Relaxed surfaces of ScMoGe (Pnma)

Miller indices refer to the conventional cell with roughly a = 7.1 Å, b = 3.6 Å, c = 8.3 Å. A slab's termination, or an adsorbate's site, needn't be the most stable one. Unless it was free, the lattice is the bulk crystal's, which may come from another functional.

A (210) slab (20 Ge, 20 Mo and 20 Sc atoms), relaxed in r2SCAN:
60
Lattice="8.3051 0 0 0 10.0488 0 0 0 26.1959" pbc="T T F"
Ge 5.264 0.571 7.382
Ge 7.194 5.595 7.382
Sc 6.873 2.815 7.792
Sc 5.585 7.839 7.792
Mo 3.79 2.577 8.23
Mo 4.648 4.856 8.221
Mo 0.363 7.602 8.23
Mo 7.81 9.881 8.221
Ge 1.196 1.831 8.476
Sc 1.372 4.583 8.457
Ge 2.956 6.856 8.476
Sc 2.78 9.607 8.457
Ge 5.391 3.096 10.08
Ge 7.067 8.121 10.08
Sc 5.534 0.349 10.199
Sc 6.924 5.373 10.199
Mo 3.687 5.016 10.537
Mo 0.465 10.04 10.537
Mo 7.884 2.463 10.601
Mo 4.573 7.487 10.601
Sc 2.767 2.152 10.927
Sc 1.386 7.177 10.927
Ge 1.156 4.415 11.186
Ge 2.997 9.439 11.186
Ge 7.138 0.642 12.481
Ge 5.319 5.667 12.481
Sc 5.536 2.905 12.772
Sc 6.922 7.93 12.772
Mo 4.613 0.005 13.118
Mo 0.46 2.567 13.078
Mo 7.845 5.03 13.118
Mo 3.692 7.592 13.078
Sc 2.77 4.692 13.424
Sc 1.383 9.716 13.424
Ge 2.986 1.93 13.715
Ge 1.167 6.955 13.715
Ge 7.149 3.182 15.01
Ge 5.308 8.207 15.01
Sc 6.919 0.42 15.269
Sc 5.538 5.445 15.269
Mo 3.732 0.11 15.595
Mo 0.421 5.134 15.595
Mo 4.618 2.581 15.659
Mo 7.84 7.606 15.659
Sc 1.381 2.224 15.997
Sc 2.771 7.248 15.997
Ge 2.914 4.501 16.116
Ge 1.238 9.525 16.116
Ge 5.349 0.741 17.72
Sc 6.933 3.014 17.739
Ge 7.109 5.766 17.72
Sc 5.525 8.039 17.739
Mo 3.657 2.741 17.975
Mo 4.515 5.02 17.966
Mo 0.495 7.765 17.975
Mo 7.942 10.044 17.966
Sc 1.432 4.782 18.404
Sc 2.72 9.807 18.404
Ge 1.111 2.002 18.814
Ge 3.041 7.026 18.814
